Relaxed structures from a DFT study of H on O's site in a stack of orthorhombic Hf0.5Zr0.5O2 between TiN(111) electrodes with 5.6 more O per nm²

They can include metastable forms and reference structures, such as a clean host or a free molecule. Learned potentials proposed many of the starting structures, and made any amorphous part.

A periodic cell (HHf36N60O161Ti80Zr36, net moment 1 μB), relaxed in r2SCAN:
374
Lattice="15.1531 0 0 0 10.5307 0 -0.4786 1.3889 25.1728" pbc="T T T"
Ti 1.724 2.505 0.028
Ti 7.696 2.528 0.015
Ti 4.669 2.573 0.022
Ti 9.188 5.103 0.034
Ti 6.154 5.2 0.002
Ti 12.296 5.256 0.011
Ti 1.7 7.785 0.044
Ti 4.651 7.848 0.015
Ti 7.734 7.806 0.007
Ti 10.725 7.826 0.021
Ti 3.172 10.375 0.05
Ti 9.193 10.355 0.037
Ti 3.207 5.132 0.073
N 13.776 0.847 1.049
N 12.251 3.464 0.995
N 1.666 0.78 1.13
N 4.685 0.794 1.122
N 7.698 0.785 1.127
N 10.72 0.786 1.092
N 0.185 3.444 1.074
N 6.192 3.44 1.118
N 1.649 6.038 1.118
N 10.75 6.031 1.072
N 4.69 6.08 1.145
N 7.701 6.05 1.122
N 13.783 6.097 1.117
N 0.136 8.711 1.074
N 6.2 8.702 1.109
N 12.272 8.729 1.077
N 3.189 3.408 1.171
N 9.188 3.387 1.159
N 3.176 8.671 1.174
N 9.219 8.651 1.157
Ti 12.278 1.703 2.247
Ti 13.79 4.325 2.242
Ti 0.12 1.675 2.276
Ti 3.162 1.671 2.308
Ti 6.196 1.683 2.308
Ti 9.228 1.664 2.296
Ti 1.661 4.303 2.296
Ti 4.7 4.298 2.336
Ti 7.692 4.289 2.323
Ti 10.728 4.287 2.268
Ti 0.119 6.95 2.296
Ti 3.191 6.948 2.326
Ti 6.196 6.948 2.306
Ti 9.23 6.936 2.302
Ti 12.275 6.961 2.292
Ti 1.665 9.574 2.296
Ti 4.687 9.56 2.323
Ti 7.708 9.559 2.32
Ti 10.734 9.568 2.281
Ti 13.777 9.612 2.261
N 1.648 2.558 3.537
N 10.748 2.555 3.525
N 13.777 2.571 3.506
N 0.135 5.196 3.526
N 9.223 5.17 3.548
N 12.265 5.196 3.508
N 1.643 7.823 3.538
N 10.753 7.819 3.535
N 13.778 7.837 3.521
N 0.133 10.465 3.527
N 12.266 10.475 3.506
N 4.689 2.541 3.569
N 7.712 2.534 3.571
N 3.171 5.187 3.559
N 6.196 5.169 3.571
N 4.692 7.813 3.575
N 7.714 7.8 3.568
N 6.197 10.433 3.565
N 9.221 10.438 3.551
N 3.174 10.453 3.558
Ti 12.274 3.452 4.748
Ti 1.643 0.817 4.784
Ti 4.695 0.793 4.809
Ti 7.696 0.769 4.815
Ti 10.742 0.805 4.776
Ti 13.778 0.804 4.771
Ti 0.127 3.445 4.768
Ti 3.167 3.434 4.804
Ti 6.213 3.391 4.841
Ti 9.235 3.435 4.795
Ti 7.695 6.034 4.816
Ti 1.645 6.079 4.787
Ti 4.693 6.058 4.81
Ti 10.738 6.061 4.777
Ti 13.784 6.064 4.783
Ti 0.126 8.711 4.775
Ti 3.162 8.699 4.804
Ti 6.211 8.656 4.835
Ti 9.233 8.694 4.79
Ti 12.28 8.72 4.755
N 12.268 1.707 5.945
N 10.749 4.339 5.931
N 12.27 6.97 5.944
N 10.751 9.611 5.92
N 6.193 1.631 6.03
N 0.14 1.687 5.976
N 3.166 1.703 5.953
N 9.242 1.661 5.975
N 1.644 4.332 5.953
N 4.674 4.288 5.998
N 7.721 4.258 6.041
N 13.768 4.325 5.963
N 6.191 6.894 6.028
N 9.245 6.924 5.971
N 0.141 6.953 5.978
N 3.168 6.971 5.96
N 7.721 9.525 6.032
N 1.646 9.601 5.955
N 4.672 9.554 5.994
N 13.768 9.597 5.964
Ti 1.688 2.588 7.048
Ti 10.771 2.613 7.03
Ti 12.214 5.209 7.022
Ti 10.774 7.892 7.021
Ti 12.214 10.477 7.028
Ti 4.655 2.546 7.097
Ti 7.729 2.458 7.107
Ti 13.777 2.591 7.052
Ti 6.185 5.128 7.105
Ti 0.145 5.193 7.065
Ti 3.141 5.237 7.052
Ti 9.258 5.189 7.082
Ti 7.734 7.73 7.098
Ti 4.662 7.816 7.098
Ti 1.683 7.854 7.051
Ti 13.776 7.855 7.056
Ti 6.186 10.39 7.103
Ti 9.26 10.444 7.079
Ti 0.145 10.46 7.06
Ti 3.145 10.506 7.053
O 10.763 6.166 8.248
O 1.624 0.863 8.333
O 10.751 0.872 8.263
O 3.166 3.503 8.287
O 12.297 3.508 8.328
O 1.628 6.126 8.335
O 3.166 8.771 8.285
O 12.289 8.773 8.322
O 9.33 8.556 8.446
O 4.56 0.645 8.54
O 7.546 0.646 8.528
O 13.968 0.809 8.529
O 6.357 3.254 8.53
O 9.365 3.268 8.526
O -0.036 3.44 8.531
O 4.562 5.916 8.536
O 7.535 5.904 8.524
O 13.973 6.076 8.544
O 6.371 8.531 8.538
O -0.038 8.707 8.544
Hf 0.469 1.779 9.786
Hf 13.448 4.423 9.793
Hf 0.475 7.036 9.794
Hf 8.017 9.464 9.839
Hf 13.471 9.671 9.78
Hf 5.879 1.565 9.891
Hf 8.049 4.2 9.871
Hf 5.884 6.824 9.894
Hf 10.611 1.948 9.997
Hf 3.314 4.577 10.027
Hf 10.603 7.197 9.995
Hf 3.32 9.843 10.025
O 9.332 5.717 10.622
O 12.082 11.07 10.622
O 1.846 3.171 10.65
O 12.078 5.809 10.655
O 1.857 8.437 10.654
O 9.309 11.067 10.746
O 4.609 3.127 10.781
O 4.614 8.403 10.775
O 1.919 0.627 10.869
O 12.008 3.255 10.854
O 6.707 5.236 10.936
O 1.914 5.888 10.871
O 12.053 8.505 10.853
O 7.205 2.622 10.951
O 7.178 7.907 10.985
O 6.744 10.53 10.969
O 14.505 3.182 11.135
O 9.487 8.63 11.068
O 14.579 11.066 11.135
O 14.575 5.815 11.161
O 14.53 8.438 11.156
O 4.465 0.647 11.268
O 9.473 3.28 11.27
O 4.451 5.926 11.254
Zr 10.846 9.977 12.05
Zr 13.039 1.899 12.137
Zr 3.087 2.1 12.091
Zr 10.814 4.696 12.097
Zr 3.097 7.367 12.095
Zr 0.908 4.54 12.175
Zr 13.072 7.193 12.167
Zr 0.915 9.808 12.169
Zr 8.418 1.659 12.392
Zr 5.503 4.327 12.431
O 10.586 6.818 12.355
Zr 8.479 6.993 12.4
Zr 5.508 9.577 12.435
O 1.654 3.044 13.438
O 11.824 3.176 13.394
O 12.397 5.631 13.378
O 2.133 5.832 13.437
O 1.669 8.319 13.446
O 11.897 8.507 13.439
O 12.306 10.955 13.406
O 2.127 11.09 13.447
O 6.864 3.078 13.471
O 7.071 5.7 13.456
O 6.961 8.348 13.518
O 7.041 10.993 13.479
O 4.314 2.637 13.708
O 4.372 7.906 13.681
O 9.623 10.453 13.678
O 14.202 2.418 13.876
O -0.19 5.047 13.929
O 9.714 5.168 13.872
O 14.219 7.687 13.884
O -0.225 10.335 13.887
O 9.206 2.526 14.066
O 4.712 5.221 14.095
H 9.228 7.822 14.12
O 4.711 10.476 14.099
Hf 10.909 1.572 14.594
Hf 10.961 6.815 14.575
Hf 0.726 1.542 14.703
Hf 5.817 1.609 14.747
Hf 3.035 4.217 14.654
Hf 8.101 4.209 14.731
Hf 13.259 4.157 14.652
Hf 0.74 6.81 14.705
Hf 5.878 6.85 14.74
Hf 3.037 9.481 14.664
Hf 13.258 9.47 14.687
Hf 8.092 9.54 14.761
O 12.207 5.59 15.84
O 11.858 2.934 15.89
O 11.876 8.201 15.907
O 12.198 10.839 15.919
O 1.754 2.93 15.96
O 6.798 2.957 16.022
O 2.108 5.564 15.972
O 7.145 5.585 16.003
O 1.77 8.192 15.969
O 6.823 8.232 16.038
O 2.095 10.828 15.98
O 7.127 10.859 15.999
O 9.807 1.027 16.344
O 9.832 6.342 16.311
O -0.291 1.019 16.449
O 4.132 3.679 16.398
O 14.229 3.67 16.445
O -0.27 6.293 16.45
O 4.137 8.945 16.399
O 9.212 8.947 16.381
O 14.266 8.94 16.437
O 4.78 1.091 16.517
O 9.159 3.699 16.472
O 4.797 6.362 16.499
Zr 10.837 4.577 17.141
Zr 13.203 1.914 17.207
Zr 13.229 7.199 17.188
Zr 10.834 9.824 17.204
Zr 3.118 1.94 17.283
Zr 8.214 1.928 17.264
Zr 0.733 4.548 17.257
Zr 5.748 4.564 17.291
Zr 3.137 7.195 17.274
Zr 8.234 7.17 17.267
Zr 0.738 9.821 17.293
Zr 5.746 9.819 17.293
O 11.83 3.211 18.448
O 12.196 5.844 18.404
O 11.867 8.479 18.466
O 12.189 11.115 18.519
O 7.136 11.155 18.542
O 1.763 3.249 18.574
O 6.825 3.272 18.6
O 2.089 5.871 18.564
O 7.134 5.902 18.552
O 1.785 8.512 18.584
O 6.819 8.531 18.614
O 2.077 11.154 18.584
O 9.768 5.207 18.825
O 14.259 2.521 18.924
O 9.243 7.842 18.938
O 14.264 7.831 18.93
O 9.777 10.45 18.909
O 9.213 2.547 18.979
O 4.163 2.584 19.01
O -0.314 5.184 18.965
O 4.714 5.198 19.002
O 4.181 7.85 18.999
O -0.302 10.437 19.024
O 4.72 10.463 19.005
Hf 13.163 4.255 19.688
Hf 10.907 6.892 19.712
Hf 10.852 1.643 19.764
Hf 0.703 1.659 19.82
Hf 5.818 1.663 19.785
Hf 3.09 4.282 19.845
Hf 8.228 4.305 19.802
Hf 0.703 6.909 19.773
Hf 5.822 6.928 19.803
Hf 3.129 9.535 19.85
Hf 8.193 9.539 19.821
Hf 13.176 9.515 19.761
O 12.165 5.577 20.916
O 11.848 2.955 21.025
O 11.826 8.23 21.025
O 7.098 5.553 21.092
O 7.105 10.832 21.085
O 12.193 10.907 21.127
O 1.704 2.962 21.167
O 6.769 2.959 21.202
O 2.065 5.608 21.161
O 9.689 6.2 21.234
O 1.683 8.236 21.182
O 6.81 8.19 21.232
O 2.119 10.858 21.173
O 14.216 3.623 21.33
O 9.242 3.584 21.433
O -0.353 6.329 21.404
O 4.716 6.27 21.418
O 14.165 8.954 21.425
O 4.745 11.542 21.427
O 9.712 11.471 21.358
O 4.123 3.625 21.542
O 9.237 8.839 21.463
O 4.134 8.857 21.547
O -0.314 11.532 21.515
Zr 8.202 1.902 22.243
Zr 10.823 9.792 22.227
Zr 3.148 1.908 22.275
Zr 13.276 2.051 22.339
Zr 10.844 4.663 22.286
Zr 8.239 7.046 22.302
Zr 3.121 7.088 22.327
Zr 0.604 9.786 22.269
Zr 0.458 4.682 22.365
Zr 5.685 4.665 22.398
Zr 5.688 9.902 22.397
Zr 13.27 7.239 22.519
O 11.699 6.244 23.302
O 14.06 5.463 23.607
O 11.828 3.186 23.721
O 9.519 5.332 23.747
O 11.837 8.757 23.727
O -0.303 3.003 23.813
O 6.996 5.817 23.762
O -0.265 8.387 23.813
O 7.167 11.005 23.777
O 5.705 3.184 23.912
O 1.452 5.705 23.898
O 4.207 5.702 23.861
O 5.703 8.47 23.936
O 1.216 10.905 23.926
O 10.21 10.897 23.94
O 4.208 10.954 23.861
O 13.308 11.146 23.878
O 8.645 2.854 23.989
O 2.721 2.97 23.977
O 8.707 8.193 23.974
O 2.705 8.275 23.968
Ti 13.379 3.997 25.079
Ti -0.363 6.617 25.105
Ti 13.3 9.219 25.108
Ti -0.305 11.881 25.144
Ti 11.765 11.878 25.144
Ti 10.164 3.919 25.154
Ti 5.708 11.849 25.161

A periodic cell (HHf36N60O161Ti80Zr36, net moment 1 μB), relaxed in r2SCAN:
374
Lattice="15.1531 0 0 0 10.5307 0 -0.4786 1.3889 25.1728" pbc="T T T"
Ti 1.721 2.508 0.029
Ti 7.691 2.533 0.019
Ti 4.663 2.576 0.025
Ti 9.178 5.103 0.04
Ti 6.15 5.202 0.007
Ti 12.289 5.263 0.011
Ti 1.694 7.786 0.046
Ti 7.729 7.809 0.011
Ti 10.718 7.829 0.026
Ti 4.645 7.852 0.017
Ti 9.187 10.357 0.044
Ti 3.203 5.133 0.076
Ti 3.168 10.376 0.052
N 13.771 0.851 1.05
N 12.245 3.467 0.995
N 1.66 0.781 1.131
N 4.68 0.797 1.125
N 7.692 0.788 1.132
N 10.714 0.788 1.096
N 0.18 3.446 1.076
N 6.187 3.442 1.122
N 1.645 6.041 1.12
N 10.742 6.033 1.076
N 4.684 6.082 1.147
N 7.694 6.054 1.128
N 13.778 6.101 1.112
N 0.133 8.713 1.079
N 6.194 8.705 1.113
N 12.266 8.732 1.082
N 3.183 3.411 1.174
N 9.183 3.389 1.164
N 3.17 8.673 1.176
N 9.213 8.654 1.162
Ti 12.273 1.706 2.249
Ti 13.785 4.327 2.241
Ti 0.115 1.68 2.276
Ti 3.157 1.674 2.309
Ti 6.19 1.686 2.313
Ti 9.222 1.668 2.3
Ti 1.655 4.305 2.297
Ti 4.693 4.3 2.338
Ti 7.687 4.292 2.328
Ti 10.725 4.289 2.27
Ti 9.222 6.941 2.306
Ti 0.113 6.954 2.294
Ti 3.186 6.952 2.328
Ti 6.191 6.952 2.309
Ti 12.27 6.965 2.294
Ti 1.658 9.575 2.299
Ti 4.68 9.563 2.325
Ti 7.702 9.562 2.323
Ti 10.731 9.57 2.285
Ti 13.773 9.613 2.264
N 1.642 2.56 3.539
N 10.743 2.558 3.528
N 13.771 2.573 3.507
N 0.129 5.198 3.525
N 9.218 5.175 3.55
N 12.261 5.2 3.508
N 1.637 7.825 3.542
N 10.748 7.823 3.538
N 13.773 7.84 3.524
N 0.128 10.469 3.528
N 12.261 10.479 3.507
N 4.683 2.543 3.572
N 7.707 2.537 3.575
N 3.163 5.191 3.56
N 6.19 5.174 3.572
N 4.686 7.817 3.577
N 7.708 7.804 3.572
N 6.191 10.439 3.567
N 9.215 10.444 3.553
N 3.167 10.457 3.559
Ti 12.268 3.458 4.75
Ti 1.636 0.819 4.785
Ti 4.688 0.796 4.814
Ti 7.689 0.771 4.824
Ti 10.737 0.809 4.778
Ti 13.773 0.805 4.772
Ti 0.121 3.449 4.77
Ti 3.162 3.438 4.805
Ti 6.207 3.4 4.841
Ti 9.228 3.443 4.795
Ti 7.69 6.034 4.823
Ti 1.636 6.081 4.787
Ti 4.684 6.061 4.809
Ti 10.733 6.066 4.776
Ti 13.781 6.065 4.781
Ti 0.12 8.716 4.779
Ti 3.156 8.705 4.806
Ti 6.205 8.667 4.833
Ti 9.226 8.702 4.79
Ti 12.274 8.727 4.758
N 10.749 4.344 5.925
N 12.267 6.974 5.944
N 10.748 9.617 5.916
N 6.189 1.634 6.042
N 0.132 1.688 5.978
N 3.161 1.707 5.957
N 9.235 1.665 5.981
N 12.263 1.71 5.951
N 1.636 4.334 5.951
N 4.663 4.293 5.994
N 7.716 4.271 6.038
N 13.766 4.327 5.96
N 6.184 6.897 6.03
N 9.238 6.926 5.979
N 0.135 6.953 5.982
N 3.16 6.975 5.962
N 7.717 9.538 6.028
N 1.64 9.605 5.957
N 4.664 9.564 5.991
N 13.762 9.601 5.968
Ti 1.679 2.593 7.049
Ti 10.763 2.625 7.032
Ti 3.129 5.237 7.049
Ti 12.219 5.208 7.019
Ti 10.769 7.904 7.017
Ti 12.21 10.477 7.035
Ti 7.727 2.487 7.105
Ti 4.647 2.556 7.096
Ti 13.773 2.598 7.055
Ti 6.17 5.124 7.1
Ti 0.138 5.189 7.071
Ti 9.266 5.177 7.081
Ti 4.658 7.835 7.093
Ti 7.72 7.76 7.093
Ti 1.677 7.86 7.052
Ti 13.771 7.858 7.059
Ti 6.176 10.378 7.113
Ti 9.265 10.439 7.078
Ti 0.138 10.46 7.064
Ti 3.135 10.508 7.056
O 10.783 6.171 8.23
O 1.615 0.87 8.331
O 10.744 0.88 8.26
O 3.159 3.504 8.287
O 12.294 3.517 8.331
O 1.626 6.125 8.337
O 3.162 8.774 8.289
O 12.276 8.764 8.341
O 4.553 0.654 8.547
O 7.534 0.665 8.542
O 13.962 0.806 8.534
O 9.354 3.291 8.521
O -0.039 3.437 8.53
O 4.546 5.916 8.527
O 7.473 5.91 8.537
O 13.968 6.075 8.548
O 6.339 8.55 8.516
O 9.339 8.568 8.458
O -0.04 8.707 8.549
O 6.367 3.276 8.556
Hf 0.466 1.783 9.788
Hf 13.422 4.435 9.819
Hf 0.482 7.037 9.796
Hf 8.05 9.487 9.848
Hf 13.473 9.671 9.788
Hf 5.888 1.559 9.89
Hf 8.03 4.205 9.861
Hf 5.88 6.829 9.863
Hf 10.616 1.957 9.996
Hf 3.31 4.578 10.023
Hf 10.639 7.202 9.967
Hf 3.328 9.839 10.031
O 9.325 5.766 10.508
O 12.081 11.068 10.626
O 1.844 3.171 10.657
O 12.075 5.83 10.679
O 1.869 8.432 10.661
O 9.319 11.053 10.744
O 4.602 3.128 10.772
O 4.627 8.399 10.78
O 1.925 0.623 10.869
O 11.998 3.248 10.856
O 1.923 5.89 10.879
O 7.19 7.926 10.911
O 12.059 8.498 10.879
O 7.139 2.68 11.003
O 6.773 10.554 10.992
O 14.499 3.185 11.136
O 6.826 5.351 11.053
O 9.479 8.597 11.117
O 14.584 11.063 11.136
O 9.444 3.255 11.228
O 14.586 5.812 11.16
O 4.484 5.901 11.231
O 14.541 8.437 11.159
O 4.475 0.644 11.268
Zr 13.039 1.904 12.138
Zr 3.09 2.095 12.092
Zr 3.119 7.36 12.098
Zr 10.852 9.969 12.051
Zr 0.914 4.537 12.181
Zr 10.744 4.69 12.158
Zr 13.1 7.181 12.176
Zr 0.921 9.805 12.175
Zr 8.376 6.851 12.259
Zr 8.404 1.654 12.386
Zr 5.53 4.287 12.417
O 10.45 6.748 12.422
Zr 5.514 9.585 12.448
O 1.667 3.044 13.443
O 11.837 3.158 13.4
O 12.397 5.651 13.38
O 2.152 5.824 13.442
O 1.684 8.31 13.444
O 11.884 8.471 13.427
O 12.311 10.936 13.399
O 2.131 11.089 13.448
O 6.873 3.08 13.509
O 7.166 5.705 13.55
O 6.977 8.332 13.466
O 7.043 10.985 13.495
O 4.329 2.622 13.698
O 4.39 7.896 13.687
O 9.625 10.401 13.679
O 14.211 2.42 13.874
O -0.187 5.051 13.924
O 14.235 7.691 13.886
O -0.22 10.33 13.892
O 9.202 2.488 14.068
O 9.874 5.059 14.136
O 4.751 5.203 14.069
O 4.716 10.472 14.111
H 9.161 7.742 14.165
Hf 10.92 1.561 14.592
Hf 13.25 4.166 14.647
Hf 10.938 6.802 14.593
Hf 0.727 1.541 14.707
Hf 3.059 4.211 14.65
Hf 0.755 6.803 14.71
Hf 3.043 9.476 14.67
Hf 13.252 9.454 14.68
Hf 5.831 1.608 14.767
Hf 8.143 4.188 14.779
Hf 5.887 6.838 14.756
Hf 8.089 9.511 14.762
O 11.861 2.94 15.888
O 12.243 5.609 15.86
O 11.876 8.216 15.909
O 12.213 10.843 15.912
O 1.77 2.926 15.958
O 2.121 5.555 15.97
O 7.159 5.572 16.044
O 1.78 8.186 15.97
O 6.829 8.218 16.022
O 2.102 10.82 15.982
O 7.134 10.84 16.009
O 6.82 2.936 16.051
O 9.826 1.024 16.35
O 4.156 3.666 16.386
O 14.237 3.667 16.437
O 9.868 6.373 16.406
O 4.146 8.935 16.402
O 14.269 8.939 16.434
O 9.199 8.958 16.411
O -0.278 1.021 16.459
O 4.786 1.082 16.528
O 9.159 3.679 16.543
O -0.25 6.296 16.46
O 4.801 6.347 16.492
Zr 10.85 4.583 17.139
Zr 13.205 1.914 17.203
Zr 13.23 7.196 17.183
Zr 10.845 9.82 17.2
Zr 3.122 1.935 17.286
Zr 8.233 1.903 17.29
Zr 0.738 4.543 17.255
Zr 5.764 4.548 17.308
Zr 3.145 7.188 17.277
Zr 8.235 7.171 17.291
Zr 0.74 9.816 17.294
Zr 5.749 9.815 17.301
O 11.834 3.201 18.448
O 12.214 5.833 18.414
O 11.868 8.466 18.469
O 12.2 11.103 18.515
O 1.769 3.242 18.573
O 6.83 3.261 18.622
O 2.098 5.864 18.565
O 7.146 5.891 18.577
O 1.792 8.505 18.583
O 6.824 8.522 18.611
O 2.084 11.148 18.586
O 7.136 11.141 18.557
O 14.263 2.517 18.924
O 9.797 5.181 18.862
O 14.269 7.826 18.932
O 9.784 10.442 18.913
O 9.207 2.524 19.021
O 4.171 2.582 19.01
O -0.302 5.174 18.97
O 4.72 5.194 19.006
O 4.19 7.844 19.001
O 9.236 7.829 18.974
O -0.293 10.43 19.03
O 4.725 10.458 19.013
Hf 13.168 4.25 19.687
Hf 10.915 6.88 19.714
Hf 10.866 1.632 19.768
Hf 0.706 1.654 19.82
Hf 5.823 1.66 19.795
Hf 3.094 4.276 19.846
Hf 8.239 4.296 19.814
Hf 0.709 6.903 19.77
Hf 5.828 6.921 19.812
Hf 8.2 9.533 19.828
Hf 13.18 9.505 19.76
Hf 3.131 9.529 19.852
O 12.181 5.577 20.927
O 11.854 2.954 21.028
O 11.83 8.227 21.031
O 7.109 5.549 21.109
O 7.114 10.829 21.096
O 12.201 10.903 21.125
O 1.709 2.958 21.167
O 6.771 2.954 21.22
O 2.074 5.605 21.164
O 1.687 8.233 21.182
O 6.814 8.189 21.236
O 2.124 10.854 21.177
O 14.223 3.619 21.332
O 9.705 6.206 21.252
O -0.343 6.327 21.406
O 4.724 6.265 21.426
O 14.168 8.95 21.428
O 4.75 11.537 21.434
O 9.727 11.47 21.368
O 4.127 3.62 21.545
O 9.244 3.587 21.458
O 9.238 8.846 21.483
O -0.309 11.53 21.52
O 4.138 8.852 21.55
Zr 8.213 1.898 22.25
Zr 10.83 9.791 22.233
Zr 3.152 1.905 22.279
Zr 13.282 2.051 22.341
Zr 10.852 4.662 22.29
Zr 8.248 7.043 22.309
Zr 3.125 7.086 22.33
Zr 0.608 9.782 22.27
Zr 0.466 4.678 22.364
Zr 5.692 4.657 22.401
Zr 5.694 9.897 22.398
Zr 13.274 7.229 22.512
O 11.71 6.236 23.309
O 14.065 5.459 23.605
O 11.826 3.184 23.726
O 11.829 8.743 23.743
O -0.309 2.999 23.816
O 9.524 5.34 23.756
O 6.997 5.812 23.775
O -0.272 8.386 23.819
O 7.164 11.005 23.786
O 5.699 3.183 23.921
O 1.452 5.706 23.9
O 4.204 5.705 23.867
O 5.699 8.47 23.941
O 1.212 10.904 23.928
O 10.206 10.897 23.945
O 4.202 10.957 23.865
O 13.301 11.141 23.879
O 8.639 2.857 23.998
O 2.716 2.971 23.979
O 8.699 8.193 23.985
O 2.7 8.276 23.97
Ti 13.373 4.002 25.079
Ti -0.364 6.614 25.106
Ti 13.295 9.233 25.111
Ti -0.31 11.878 25.147
Ti 11.76 11.879 25.147
Ti 10.156 3.923 25.158
Ti 5.702 11.851 25.165
